Relaxed point defects in ZnGe2BeAs4 (P-42c)

Each is one defect in a periodic cell, named by the atoms that it adds and removes. Nearby atoms may have rearranged, and its site needn't be the most stable one. Unless it was free, the lattice is the bulk crystal's, which may come from another functional.

One interstitial As atom (As33Be8Ge16Zn8, charge -2, atomic moments summing to 0.6 μB), loosely relaxed in r2SCAN:
65
Lattice="11.0493 0 0 0 11.0493 0 0 0 11.075" pbc="T T T"
Ge 8.262 2.728 0.014
Ge 2.751 8.235 0.033
Ge 8.301 8.245 0.019
As 3.338 1.678 0.678
Ge 2.154 3.75 0.756
As 6.947 1.219 1.416
As 9.608 4.225 1.395
As 6.992 6.75 1.406
As 9.597 9.736 1.442
As 1.271 0.772 1.55
As 1.416 6.738 1.454
As 4.139 9.674 1.474
As 4.304 4.631 1.655
Ge 0.188 2.793 2.581
Ge 5.508 2.766 2.723
Be 8.287 0.021 2.784
Be 8.293 5.483 2.776
Ge 5.569 8.215 2.784
Ge 0.018 8.265 2.77
Be 2.772 5.653 2.933
Be 2.79 10.879 2.889
As 9.686 1.307 4.014
As 4.085 1.28 4.089
As 1.482 4.226 4.11
As 6.995 4.179 4.099
As 9.624 6.787 4.081
As 6.973 9.748 4.073
As 4.131 6.838 4.211
As 1.454 9.677 4.177
Zn 11.045 0.014 5.484
Ge 8.339 2.725 5.506
Zn 0.014 5.505 5.503
Zn 5.588 5.47 5.534
Ge 8.3 8.289 5.531
Zn 5.537 11.041 5.5
Ge 2.776 2.757 5.573
Ge 2.786 8.272 5.616
As 9.809 9.615 6.944
As 1.269 1.412 6.972
As 6.817 1.42 6.963
As 4.29 4.074 6.98
As 9.799 4.064 6.951
As 1.298 6.934 6.967
As 6.822 6.943 6.973
As 4.273 9.611 6.968
Ge 2.724 10.975 8.246
Be 5.501 2.758 8.323
Be 11.048 2.761 8.317
Ge 2.772 5.514 8.271
Ge 8.287 5.487 8.274
Be 5.526 8.281 8.309
Be 11.03 8.271 8.278
Ge 8.301 11.019 8.277
As 4.237 1.285 9.514
As 1.313 4.122 9.543
As 9.755 1.421 9.611
As 6.82 4.051 9.61
As 4.23 6.95 9.601
As 9.738 6.958 9.588
As 1.301 9.537 9.591
As 6.864 9.555 9.623
Zn 10.941 10.898 10.923
Zn 10.997 5.524 10.973
Zn 5.587 5.56 10.961
Zn 5.569 10.946 11.014

One interstitial Be atom (As32Be9Ge16Zn8, charge +2), loosely relaxed in r2SCAN:
65
Lattice="11.0493 0 0 0 11.0493 0 0 0 11.075" pbc="T T T"
Zn 11.046 5.522 0.008
Ge 2.768 8.265 0.001
Zn 5.519 11.017 0.004
As 6.99 1.246 1.393
As 1.43 1.355 1.418
As 4.081 4.189 1.439
As 9.561 4.275 1.429
As 1.43 6.801 1.429
As 6.958 6.822 1.429
As 4.068 9.768 1.444
As 9.6 9.754 1.458
Be 2.745 0.001 2.786
Be 2.786 2.712 2.762
Ge 5.662 2.767 2.752
Ge 10.927 2.769 2.764
Be 2.735 5.554 2.788
Be 8.262 5.565 2.79
Ge 0.02 8.296 2.763
Ge 5.515 8.285 2.757
Be 8.261 11.035 2.782
As 9.599 1.246 4.105
As 4.119 1.338 4.1
As 1.421 4.167 4.115
As 6.979 4.269 4.135
As 4.106 6.789 4.089
As 9.641 6.814 4.075
As 6.952 9.735 4.098
As 1.425 9.781 4.112
Zn 0.003 0.003 5.548
Ge 8.297 2.758 5.536
Zn 5.522 5.53 5.547
Ge 2.766 8.282 5.508
Ge 8.298 8.27 5.536
Zn 11.025 5.574 5.569
Zn 5.583 10.993 5.578
Ge 2.762 2.751 5.654
As 4.232 9.594 6.949
As 1.261 1.42 7.026
As 6.805 1.458 6.983
As 4.242 4.118 6.995
As 9.766 4.082 6.96
As 1.281 6.998 6.974
As 6.797 6.971 6.98
As 9.764 9.615 6.956
Be 5.512 2.78 8.317
Be 11.027 2.79 8.324
Ge 8.277 5.523 8.29
Ge 2.746 5.555 8.295
Be 5.518 8.307 8.321
Be 11.019 8.307 8.323
Ge 2.755 11.001 8.296
Ge 8.287 11.037 8.293
As 4.271 1.368 9.59
As 9.785 1.412 9.626
As 1.27 4.128 9.618
As 6.813 4.08 9.641
As 4.244 6.947 9.63
As 9.774 6.927 9.623
As 6.819 9.618 9.643
As 1.292 9.598 9.659
Ge 2.778 2.752 10.933
Ge 8.3 2.748 11.048
Zn 5.569 5.56 11.043
Ge 8.299 8.274 11.054
Zn 11.016 10.985 11.059

One interstitial Zn atom (As32Be8Ge16Zn9, charge +2), loosely relaxed in r2SCAN:
65
Lattice="11.0493 0 0 0 11.0493 0 0 0 11.075" pbc="T T T"
Zn 11.043 5.522 0.005
Ge 2.771 8.26 0.007
Zn 5.524 11.012 0.004
As 6.998 1.24 1.389
As 1.384 1.292 1.356
As 4.142 4.241 1.376
As 9.561 4.274 1.427
As 1.429 6.795 1.429
As 6.966 6.825 1.434
As 4.072 9.765 1.444
As 9.599 9.753 1.455
Ge 5.675 2.763 2.746
Zn 2.757 2.765 2.78
Ge 10.922 2.766 2.763
Be 2.735 5.546 2.789
Be 8.264 5.56 2.79
Ge 0.022 8.297 2.76
Ge 5.515 8.282 2.757
Be 2.745 11.045 2.783
Be 8.264 11.035 2.782
As 9.6 1.242 4.107
As 4.178 1.278 4.14
As 6.984 4.266 4.134
As 4.11 6.783 4.088
As 9.634 6.821 4.072
As 6.95 9.738 4.097
As 1.426 9.777 4.113
As 1.347 4.238 4.192
Ge 8.297 2.754 5.535
Zn 5.53 5.53 5.547
Ge 2.77 8.277 5.504
Ge 8.291 8.273 5.531
Zn 0.001 11.045 5.549
Zn 10.971 5.625 5.624
Zn 5.611 10.971 5.616
Ge 2.763 2.748 5.661
As 1.258 1.414 7.024
As 6.809 1.461 6.99
As 4.25 4.117 6.993
As 9.758 4.08 6.969
As 1.288 7.009 6.988
As 6.802 6.97 6.985
As 4.229 9.585 6.955
As 9.758 9.61 6.957
Be 5.508 2.777 8.319
Be 11.033 2.791 8.321
Ge 2.75 5.549 8.293
Ge 8.274 5.516 8.297
Be 5.516 8.307 8.319
Be 11.018 8.31 8.327
Ge 2.757 11 8.295
Ge 8.284 11.041 8.29
As 4.276 1.36 9.588
As 9.775 1.42 9.61
As 1.27 4.129 9.617
As 6.814 4.074 9.64
As 9.77 6.929 9.622
As 4.24 6.956 9.62
As 6.823 9.614 9.641
As 1.3 9.589 9.656
Ge 2.781 2.748 10.921
Zn 5.608 5.598 11.003
Zn 10.974 10.963 11.01
Ge 8.302 2.746 11.051
Ge 8.3 8.274 11.059

One interstitial Ge atom (As32Be8Ge17Zn8, charge +2), loosely relaxed in r2SCAN:
65
Lattice="11.0493 0 0 0 11.0493 0 0 0 11.075" pbc="T T T"
Zn 5.525 5.519 0.003
Zn 11.015 5.54 0.021
Ge 4.151 1.221 1.352
As 1.355 1.331 1.394
As 9.588 4.251 1.444
As 1.428 6.804 1.422
As 6.973 6.801 1.411
As 6.992 1.318 1.456
As 4.059 4.278 1.452
As 4.054 9.636 1.464
As 9.585 9.761 1.454
Ge 11.026 2.807 2.795
Be 2.731 5.556 2.797
Be 8.296 5.571 2.782
Ge 5.593 8.243 2.812
Ge 0 8.291 2.754
Be 2.693 11.01 2.832
Be 8.278 11.042 2.812
Ge 5.617 2.89 2.877
As 9.63 1.284 4.097
As 1.421 4.259 4.122
As 4.119 6.786 4.102
As 9.65 6.808 4.087
As 1.403 9.747 4.124
As 6.968 9.761 4.131
As 4.139 1.309 4.17
As 7.038 4.33 4.19
Zn 11.047 0.008 5.545
Ge 2.775 8.283 5.516
Ge 8.307 8.269 5.53
Ge 2.73 2.779 5.555
Ge 8.319 2.766 5.554
Zn 5.516 5.531 5.591
Zn 11.048 5.536 5.553
Zn 5.563 11.016 5.589
As 9.773 9.607 6.946
As 1.259 1.451 6.99
As 6.811 1.456 6.989
As 4.232 4.072 6.976
As 9.772 4.095 6.968
As 1.28 7.002 6.955
As 6.815 6.974 6.986
As 4.234 9.6 6.964
Ge 2.75 5.552 8.246
Ge 8.318 0.005 8.265
Be 5.537 2.791 8.332
Be 11.005 2.784 8.306
Ge 8.287 5.52 8.292
Be 5.499 8.281 8.3
Be 11.029 8.307 8.307
Ge 2.733 11.021 8.275
As 1.198 4.195 9.547
As 4.208 1.421 9.616
As 9.783 1.404 9.63
As 6.816 4.108 9.646
As 4.255 6.918 9.608
As 9.779 6.94 9.612
As 6.893 9.546 9.56
As 1.27 9.616 9.632
Ge 8.31 2.769 11.037
Ge 2.637 2.89 10.963
Ge 2.724 8.222 10.999
Zn 5.663 10.871 10.988
Ge 8.325 8.254 11.064
Zn 11.015 10.993 11.069

As in place of one Be atom (As33Be7Ge16Zn8, charge +3), relaxed in r2SCAN:
64
Lattice="11.0493 0 0 0 11.0493 0 0 0 11.075" pbc="T T T"
Zn 5.526 5.495 0
Zn 11.043 5.532 0.006
As 1.311 1.376 1.327
As 4.233 9.652 1.285
As 6.992 1.293 1.423
As 4.066 4.255 1.446
As 9.602 4.251 1.437
As 1.444 6.807 1.424
As 6.98 6.778 1.395
As 9.568 9.756 1.449
Ge 5.575 2.809 2.698
Ge 11.004 8.246 2.712
Be 8.263 0.01 2.784
Ge 11 2.821 2.838
Be 2.738 5.538 2.781
Be 8.265 5.533 2.792
Ge 5.6 8.228 2.799
As 2.768 11.025 2.751
As 9.59 1.294 4.093
As 6.94 4.248 4.12
As 1.418 4.269 4.122
As 4.104 6.794 4.076
As 9.632 6.784 4.097
As 6.975 9.753 4.107
As 4.215 1.355 4.201
As 1.287 9.697 4.25
Ge 8.275 2.778 5.543
Zn 5.526 5.544 5.546
Ge 8.3 8.264 5.529
Zn 10.987 0.13 5.606
Ge 2.701 2.801 5.568
Zn 11.036 5.525 5.569
Ge 2.81 8.225 5.576
Zn 5.592 10.965 5.603
As 4.245 4.092 6.945
As 9.771 9.6 6.95
As 1.27 1.479 7.029
As 6.8 1.462 6.987
As 9.753 4.089 6.975
As 1.268 6.963 6.995
As 6.803 6.976 6.983
As 4.235 9.599 6.983
Ge 8.288 0.002 8.288
Be 5.509 2.796 8.309
Be 11.017 2.805 8.349
Ge 2.749 5.505 8.286
Ge 8.275 5.521 8.295
Be 5.512 8.296 8.323
Be 11.029 8.303 8.315
Ge 2.752 11.041 8.288
As 4.24 1.424 9.589
As 9.777 1.416 9.631
As 6.815 4.089 9.639
As 4.273 6.898 9.6
As 9.778 6.93 9.614
As 1.286 9.614 9.624
As 6.823 9.604 9.634
As 1.28 4.111 9.658
Zn 5.596 0.102 11.007
Ge 2.816 2.794 11.018
Ge 2.733 8.209 10.985
Ge 8.301 8.26 11.049
Zn 10.988 10.953 11.042
Ge 8.304 2.763 11.053

As in place of one Be atom (As33Be7Ge16Zn8, charge +1), relaxed in r2SCAN:
64
Lattice="11.0493 0 0 0 11.0493 0 0 0 11.075" pbc="T T T"
Zn 5.524 5.523 0.002
As 1.314 1.444 1.166
As 7.002 1.305 1.425
As 4.081 4.254 1.443
As 9.582 4.284 1.431
As 1.434 6.777 1.417
As 6.94 6.834 1.411
As 4.124 9.761 1.401
As 9.601 9.731 1.474
Ge 5.626 2.85 2.73
Ge 11.032 2.811 2.739
Be 8.281 0.01 2.783
Be 2.744 5.531 2.782
Be 8.233 5.556 2.763
Ge 10.977 8.155 2.766
Ge 5.539 8.284 2.81
As 2.619 0.111 2.888
As 9.663 1.27 4.064
As 1.436 4.232 4.101
As 7.01 4.281 4.12
As 9.571 6.713 4.108
As 4.119 6.772 4.093
As 6.982 9.754 4.118
As 4.353 1.429 4.204
As 1.284 9.472 4.258
Zn 0.001 0 5.547
Ge 8.321 2.752 5.513
Zn -0.001 5.491 5.547
Ge 8.301 8.259 5.541
Ge 2.787 2.799 5.551
Zn 5.561 5.529 5.551
Ge 2.779 8.158 5.602
Zn 5.594 10.977 5.605
As 1.298 1.441 6.958
As 6.803 1.472 6.965
As 4.242 4.131 6.976
As 9.771 4.065 6.977
As 1.251 6.941 7.002
As 6.795 6.986 7.004
As 4.227 9.582 6.964
As 9.74 9.628 6.97
Ge 8.249 0.01 8.304
Be 5.516 2.806 8.296
Be 11.048 2.756 8.316
Ge 2.729 5.539 8.308
Ge 8.28 5.515 8.29
Be 5.498 8.309 8.344
Be 11.012 8.311 8.306
Ge 2.757 11.037 8.279
As 4.253 1.427 9.581
As 9.778 1.399 9.612
As 1.284 4.102 9.611
As 6.813 4.098 9.645
As 4.243 6.94 9.636
As 9.762 6.942 9.618
As 1.285 9.609 9.62
As 6.788 9.625 9.663
Ge 2.809 2.832 10.972
Ge 8.319 2.764 11.046
Zn 11.046 5.515 11.05
Zn 10.974 10.953 11.027
Zn 5.552 0.086 11.06
Ge 2.728 8.266 11.058
Ge 8.288 8.283 11.056

As in place of one Be atom (As33Be7Ge16Zn8, charge +2, atomic moments summing to 0.6 μB), relaxed in r2SCAN:
64
Lattice="11.0493 0 0 0 11.0493 0 0 0 11.075" pbc="T T T"
Zn 5.522 5.513 0.001
Zn 11.045 5.523 0.004
As 1.311 1.421 1.239
As 4.203 9.688 1.322
As 6.995 1.3 1.425
As 4.075 4.253 1.446
As 9.588 4.267 1.438
As 1.442 6.796 1.426
As 6.967 6.801 1.4
As 9.588 9.747 1.461
Ge 5.599 2.828 2.719
Ge 10.993 8.207 2.741
As 2.713 0.014 2.794
Be 8.273 0.012 2.783
Ge 11.017 2.816 2.786
Be 2.743 5.534 2.783
Be 8.25 5.543 2.782
Ge 5.579 8.248 2.799
As 9.625 1.285 4.079
As 1.426 4.251 4.111
As 6.972 4.265 4.124
As 4.11 6.787 4.083
As 9.604 6.753 4.102
As 6.977 9.755 4.11
As 4.28 1.39 4.205
As 1.271 9.588 4.277
Ge 8.296 2.765 5.53
Zn 5.533 5.533 5.548
Ge 8.297 8.262 5.533
Zn 10.995 0.069 5.595
Ge 2.74 2.798 5.558
Zn 11.045 5.515 5.556
Ge 2.792 8.196 5.589
Zn 5.594 10.971 5.604
As 1.28 1.461 6.995
As 6.803 1.467 6.98
As 4.239 4.107 6.962
As 9.762 4.082 6.971
As 1.262 6.954 7.001
As 6.798 6.976 6.988
As 4.231 9.592 6.974
As 9.747 9.606 6.97
Ge 8.268 0.002 8.296
Be 5.512 2.801 8.306
Be 11.029 2.785 8.33
Ge 2.739 5.519 8.296
Ge 8.278 5.519 8.293
Be 5.509 8.302 8.33
Be 11.022 8.305 8.316
Ge 2.755 11.041 8.285
As 4.244 1.429 9.587
As 9.774 1.41 9.617
As 1.275 4.113 9.634
As 6.814 4.096 9.645
As 4.259 6.917 9.611
As 9.773 6.932 9.621
As 1.29 9.611 9.625
As 6.809 9.615 9.645
Zn 5.585 0.098 11.022
Ge 2.807 2.822 10.992
Ge 2.738 8.23 11.018
Zn 10.982 10.957 11.029
Ge 8.312 2.764 11.05
Ge 8.297 8.273 11.052

As in place of one Zn atom (As33Be8Ge16Zn7, charge +3), relaxed in r2SCAN:
64
Lattice="11.0493 0 0 0 11.0493 0 0 0 11.075" pbc="T T T"
Zn 5.523 5.518 0.007
Zn 11.048 5.519 0.006
Ge 2.83 8.228 0.04
Zn 5.524 11.044 0.009
Ge 8.252 2.795 0.075
As 6.924 1.301 1.439
As 4.066 4.246 1.449
As 1.441 6.791 1.419
As 6.964 6.817 1.425
As 4.092 9.768 1.447
As 1.451 1.339 1.466
As 9.585 4.291 1.459
As 9.552 9.744 1.497
Be 8.247 0.117 2.805
Ge 5.517 2.791 2.777
Ge 10.972 2.816 2.807
Be 2.742 5.536 2.786
Be 8.25 5.559 2.804
Ge 0.073 8.262 2.796
Ge 5.532 8.281 2.759
Be 2.745 10.988 2.792
As 4.09 1.28 4.063
As 9.625 1.289 4.123
As 1.435 4.234 4.111
As 6.951 4.246 4.124
As 4.119 6.787 4.081
As 9.64 6.803 4.088
As 6.979 9.747 4.082
As 1.433 9.762 4.136
Zn 0.001 0.001 5.546
Zn 5.536 0.008 5.51
Ge 2.781 2.753 5.523
Ge 8.284 2.769 5.548
Zn 5.529 5.528 5.545
Ge 2.788 8.264 5.515
Ge 8.294 8.264 5.521
Zn 0.005 5.525 5.564
As 4.252 4.078 6.95
As 4.258 9.592 6.941
As 9.762 9.604 6.941
As 6.802 1.449 6.986
As 1.282 1.451 6.962
As 9.769 4.068 6.987
As 1.305 6.986 6.995
As 6.808 6.966 6.978
Ge 2.812 0.05 8.234
Be 0.067 2.787 8.319
Be 5.516 2.781 8.318
Ge 2.774 5.505 8.279
Ge 8.281 5.513 8.289
Be 5.522 8.301 8.309
Be 10.959 8.286 8.3
Ge 8.248 10.976 8.262
As 4.273 1.408 9.623
As 9.729 1.447 9.617
As 1.292 4.118 9.645
As 6.822 4.085 9.644
As 4.261 6.931 9.595
As 9.778 6.916 9.619
As 1.351 9.567 9.587
As 6.79 9.616 9.651
Ge 2.803 2.787 11.002
Ge 8.27 8.241 11.005
As 0.017 11.022 11.071

As in place of one Zn atom (As33Be8Ge16Zn7, charge +1), relaxed in r2SCAN:
64
Lattice="11.0493 0 0 0 11.0493 0 0 0 11.075" pbc="T T T"
Zn 11.048 5.516 0.007
Zn 5.524 11.044 0.01
As 10.996 0.097 0.065
Ge 2.754 8.285 0.055
As 6.971 1.267 1.426
As 9.601 4.226 1.43
As 1.438 6.777 1.445
As 6.946 6.763 1.431
As 1.635 1.372 1.493
As 4.125 4.278 1.468
As 9.553 9.61 1.497
As 4.095 9.766 1.461
Be 8.269 0.017 2.783
Ge 0.015 2.783 2.761
Ge 5.557 2.768 2.76
Be 2.757 5.537 2.796
Be 8.27 5.514 2.783
Ge 0.027 8.216 2.819
Ge 5.537 8.271 2.755
Be 2.793 11.015 2.832
As 4.135 1.286 4.086
As 9.653 1.267 4.069
As 6.962 4.236 4.116
As 1.431 4.254 4.114
As 4.112 6.804 4.1
As 9.622 6.751 4.115
As 1.428 9.748 4.123
As 6.953 9.751 4.093
Zn 0.005 0.001 5.541
Ge 8.302 2.741 5.509
Ge 2.79 2.767 5.511
Zn 5.531 5.525 5.545
Ge 2.772 8.274 5.541
Ge 8.285 8.264 5.518
Zn 5.519 11.044 5.536
Zn 0.005 5.531 5.58
As 6.78 1.46 6.939
As 9.749 9.61 6.939
As 1.292 1.467 6.952
As 4.236 4.099 6.964
As 9.757 4.073 6.953
As 1.268 7.001 7.013
As 6.792 6.978 6.986
As 4.228 9.618 6.976
Ge 8.226 11.01 8.231
Ge 2.768 0.059 8.286
Be 0.052 2.821 8.278
Be 5.512 2.788 8.297
Ge 2.756 5.533 8.298
Ge 8.276 5.51 8.275
Be 5.498 8.314 8.332
Be 10.944 8.318 8.327
As 9.703 1.474 9.435
As 4.281 1.427 9.621
As 6.81 4.087 9.63
As 9.762 6.913 9.621
As 4.221 6.965 9.635
As 1.274 9.631 9.632
As 1.305 4.105 9.656
As 6.805 9.615 9.657
Ge 2.854 2.817 11.048
Ge 8.255 8.208 11.049
Ge 8.281 2.747 11.058
Zn 5.519 5.528 11.06

As in place of one Zn atom (As33Be8Ge16Zn7, charge +2, atomic moments summing to 0.6 μB), relaxed in r2SCAN:
64
Lattice="11.0493 0 0 0 11.0493 0 0 0 11.075" pbc="T T T"
As 11.043 0.019 0.021
Ge 8.269 2.776 0.03
Zn 0 5.52 0.002
Zn 5.52 5.521 0.009
Ge 2.8 8.25 0.041
Zn 5.524 11.045 0.008
As 6.949 1.286 1.429
As 9.595 4.266 1.443
As 1.439 6.786 1.429
As 6.958 6.795 1.429
As 1.551 1.368 1.488
As 4.091 4.26 1.463
As 9.538 9.671 1.505
As 4.093 9.767 1.452
Be 8.254 0.067 2.799
Ge 5.538 2.778 2.768
Ge 11.017 2.802 2.782
Be 2.747 5.538 2.793
Be 8.258 5.536 2.794
Ge 0.048 8.241 2.804
Ge 5.534 8.278 2.76
Be 2.77 11.004 2.811
As 4.114 1.283 4.077
As 9.642 1.279 4.095
As 1.431 4.244 4.115
As 6.955 4.24 4.123
As 4.115 6.796 4.091
As 9.634 6.776 4.098
As 1.427 9.758 4.126
As 6.961 9.752 4.095
Zn 5.527 0.003 5.53
Ge 2.784 2.76 5.518
Ge 8.294 2.754 5.528
Zn 5.53 5.529 5.546
Ge 2.777 8.272 5.524
Ge 8.29 8.262 5.514
Zn 0 11.047 5.545
Zn 0.006 5.528 5.571
As 9.752 9.602 6.941
As 1.285 1.457 6.958
As 6.791 1.459 6.965
As 4.243 4.09 6.956
As 9.764 4.071 6.968
As 1.289 6.992 6.999
As 6.803 6.975 6.983
As 4.242 9.603 6.957
Ge 8.236 10.995 8.243
Ge 2.793 0.05 8.259
Be 0.055 2.801 8.3
Be 5.514 2.789 8.31
Ge 2.764 5.519 8.287
Ge 8.276 5.508 8.283
Be 5.51 8.308 8.321
Be 10.957 8.297 8.309
As 9.707 1.464 9.526
As 4.276 1.419 9.622
As 1.299 4.109 9.649
As 6.813 4.09 9.645
As 4.247 6.94 9.614
As 9.769 6.914 9.616
As 1.327 9.583 9.6
As 6.799 9.618 9.653
Ge 2.829 2.804 11.027
Ge 8.264 8.225 11.024

Be in place of one As atom (As31Be9Ge16Zn8, charge +1), loosely relaxed in r2SCAN:
64
Lattice="11.0493 0 0 0 11.0493 0 0 0 11.075" pbc="T T T"
Ge 8.3 2.782 0
Zn 11.042 5.477 0.008
Zn 0.111 0.009 0.098
As 6.959 1.291 1.41
As 4.021 4.2 1.41
As 1.428 6.797 1.405
As 6.983 6.809 1.421
As 4.093 9.734 1.408
As 9.599 4.237 1.471
As 9.627 9.806 1.515
Be 1.535 1.526 1.605
Ge 0.013 2.687 2.719
Ge 5.537 2.786 2.721
Be 8.252 0.052 2.808
Be 2.728 5.513 2.768
Be 8.265 5.527 2.777
Ge 0.007 8.255 2.766
Ge 5.54 8.267 2.751
Be 2.81 10.832 2.81
As 3.999 1.315 3.99
As 9.594 1.309 4.11
As 1.382 4.245 4.09
As 6.933 4.248 4.106
As 4.093 6.788 4.074
As 9.616 6.791 4.096
As 1.374 9.754 4.118
As 6.934 9.756 4.098
Zn 5.496 0.01 5.492
Zn 11.014 0.03 5.541
Ge 2.71 2.782 5.511
Ge 8.279 2.771 5.527
Zn 5.527 5.535 5.542
Ge 2.772 8.259 5.523
Ge 8.294 8.283 5.524
Zn 11.047 5.532 5.555
As 4.222 4.083 6.933
As 4.229 9.611 6.931
As 1.259 1.451 6.98
As 6.793 1.457 6.965
As 9.753 4.089 6.967
As 1.265 6.979 6.999
As 6.803 6.979 6.98
As 9.762 9.608 6.969
Ge 2.775 0.009 8.263
Be 5.533 2.799 8.285
Be 11.045 2.796 8.329
Ge 2.765 5.507 8.289
Ge 8.296 5.536 8.295
Be 0.009 8.333 8.336
Be 5.542 8.321 8.305
Ge 8.303 11.048 8.306
As 4.273 1.425 9.572
As 6.816 4.107 9.637
As 4.254 6.935 9.603
As 9.798 6.942 9.634
As 6.826 9.637 9.65
As 9.816 1.427 9.691
As 1.296 4.071 9.653
As 1.328 9.659 9.671
Ge 2.728 2.599 11.033
Ge 8.332 8.309 11.046
Zn 5.521 0.018 11.06
Zn 5.525 5.521 11.07
Ge 2.776 8.25 11.051

Be in place of one As atom (As31Be9Ge16Zn8, charge -1), relaxed in r2SCAN:
64
Lattice="11.0493 0 0 0 11.0493 0 0 0 11.075" pbc="T T T"
Ge 2.71 2.734 0.042
Zn 0.5 10.968 0.523
As 6.959 1.291 1.404
As 4.094 4.308 1.399
As 1.431 6.795 1.407
As 7.002 6.835 1.41
As 4.059 9.729 1.385
As 9.593 4.256 1.47
As 9.65 9.769 1.497
Be 1.643 1.586 1.591
Be 2.468 10.802 2.532
Ge 0.063 2.722 2.668
Ge 5.487 2.78 2.691
Ge 5.529 8.288 2.725
Be 8.263 0.034 2.79
Be 2.741 5.538 2.78
Be 8.232 5.507 2.783
Ge 11.001 8.197 2.796
As 3.889 1.278 3.865
As 9.637 1.316 4.063
As 6.91 4.207 4.105
As 1.371 4.285 4.1
As 9.571 6.742 4.138
As 4.111 6.809 4.076
As 1.359 9.69 4.114
As 6.917 9.784 4.088
Zn 5.418 0.049 5.439
Zn 11.028 0.024 5.522
Ge 8.292 2.735 5.511
Ge 2.708 2.777 5.467
Zn 5.522 5.529 5.536
Ge 2.766 8.272 5.524
Ge 8.265 8.298 5.526
Zn 11.046 5.529 5.606
As 4.227 4.064 6.913
As 4.221 9.646 6.938
As 6.8 1.44 6.964
As 1.268 1.455 6.972
As 9.759 4.044 6.989
As 1.283 7.003 7.007
As 6.795 6.978 6.979
As 9.759 9.622 6.958
Ge 2.761 0.026 8.306
Be 5.518 2.775 8.285
Ge 2.757 5.5 8.264
Ge 8.291 5.52 8.285
Be 5.516 8.335 8.298
Be 11.031 8.34 8.338
Ge 8.34 0.008 8.353
Be 11.048 2.747 8.382
As 4.237 1.481 9.611
As 1.313 4.104 9.637
As 6.838 4.08 9.626
As 4.277 6.911 9.571
As 9.778 6.947 9.623
As 6.817 9.645 9.653
As 1.279 9.666 9.691
As 9.938 1.331 9.818
Ge 2.779 8.229 11.003
Zn 5.49 0.036 11.054
Ge 8.345 2.753 11.066
Zn 5.582 5.536 11.059
Zn 11.035 5.498 11.073
Ge 8.332 8.321 11.059

Be in place of one Ge atom (As32Be9Ge15Zn8, charge -2), relaxed in r2SCAN:
64
Lattice="11.0493 0 0 0 11.0493 0 0 0 11.075" pbc="T T T"
Be 2.743 2.78 0.016
Zn 0.053 0.03 0.062
Zn 5.463 5.5 0.068
As 1.548 1.37 1.337
As 6.943 1.282 1.417
As 3.989 4.146 1.365
As 9.625 4.233 1.438
As 1.45 6.79 1.403
As 6.964 6.81 1.416
As 4.073 9.781 1.436
As 9.606 9.773 1.439
Ge 0.062 2.714 2.708
Ge 5.49 2.802 2.713
Be 2.789 5.502 2.748
Ge 0.021 8.282 2.737
Ge 5.529 8.297 2.748
Be 2.707 0.047 2.753
Be 8.266 0.019 2.777
Be 8.276 5.524 2.771
As 4.115 1.276 4.077
As 9.645 1.281 4.076
As 1.429 4.233 4.098
As 6.946 4.232 4.099
As 4.109 6.802 4.078
As 9.644 6.797 4.076
As 1.431 9.759 4.105
As 6.952 9.764 4.112
Zn 0.006 0.002 5.542
Ge 8.292 2.747 5.518
Ge 2.772 2.752 5.521
Zn 0.013 5.523 5.545
Zn 5.529 5.527 5.542
Ge 2.782 8.284 5.532
Ge 8.3 8.274 5.521
Zn 5.526 0.007 5.552
As 1.28 1.45 6.986
As 6.79 1.467 7
As 4.237 4.091 6.961
As 9.761 4.082 6.961
As 1.292 6.968 6.989
As 6.804 6.982 6.987
As 4.221 9.637 6.983
As 9.756 9.613 6.964
Ge 8.274 0.002 8.304
Be 0.016 2.817 8.349
Ge 2.721 5.471 8.335
Ge 8.276 5.512 8.301
Be 5.502 8.319 8.326
Be 11.041 8.306 8.322
Ge 2.789 0.054 8.352
Be 5.467 2.764 8.362
As 9.787 1.407 9.633
As 4.247 6.923 9.618
As 9.781 6.925 9.628
As 1.285 9.636 9.646
As 4.128 1.542 9.722
As 1.389 3.988 9.705
As 6.791 4.111 9.669
As 6.796 9.639 9.662
Zn 5.465 0.059 11.021
Zn 0.046 5.459 11.019
Ge 8.294 2.752 11.065
Ge 2.774 8.281 11.05
Ge 8.3 8.28 11.056

Zn in place of one As atom (As31Be8Ge16Zn9, charge +1), loosely relaxed in r2SCAN:
64
Lattice="11.0493 0 0 0 11.0493 0 0 0 11.075" pbc="T T T"
Ge 8.285 2.792 0.005
Zn 11.044 5.473 0.012
As 6.954 1.294 1.412
As 4.035 4.205 1.406
As 1.43 6.799 1.404
As 6.981 6.806 1.42
As 4.107 9.732 1.411
As 9.579 4.256 1.473
As 9.613 9.8 1.521
Zn 1.571 1.414 1.594
Ge 5.54 2.791 2.726
Be 8.237 0.052 2.815
Ge 10.977 2.709 2.78
Be 2.716 5.507 2.766
Be 8.259 5.543 2.786
Ge 0.012 8.257 2.763
Ge 5.549 8.26 2.758
Be 2.904 10.782 2.903
As 4.028 1.324 4.019
As 9.552 1.308 4.143
As 1.369 4.243 4.093
As 6.932 4.257 4.107
As 4.09 6.785 4.065
As 9.622 6.801 4.101
As 1.374 9.758 4.127
As 6.934 9.758 4.103
Zn 5.505 0.01 5.506
Zn 11.006 0.038 5.547
Ge 2.71 2.791 5.513
Ge 8.261 2.782 5.542
Zn 5.525 5.548 5.539
Ge 2.775 8.25 5.525
Ge 8.289 8.288 5.531
Zn 11.045 5.534 5.561
As 4.22 4.098 6.929
As 4.233 9.606 6.927
As 1.265 1.456 6.979
As 6.787 1.463 6.968
As 9.753 4.093 6.97
As 1.262 6.984 6.997
As 6.804 6.983 6.984
As 9.759 9.615 6.973
Ge 2.786 0.012 8.252
Ge 8.286 0.001 8.304
Be -0.001 2.803 8.325
Be 5.546 2.819 8.262
Ge 2.764 5.52 8.286
Ge 8.296 5.541 8.299
Be 0.004 8.333 8.335
Be 5.534 8.32 8.311
As 4.331 1.41 9.524
As 6.814 4.113 9.632
As 4.255 6.939 9.609
As 9.805 6.94 9.636
As 9.788 1.454 9.663
As 1.308 4.075 9.651
As 6.83 9.625 9.655
As 1.343 9.652 9.653
Ge 2.836 2.642 10.952
Zn 5.53 0.012 11.059
Zn 5.527 5.523 11.071
Ge 2.777 8.255 11.056
Ge 8.33 8.295 11.056
Zn 11.019 10.975 11.05
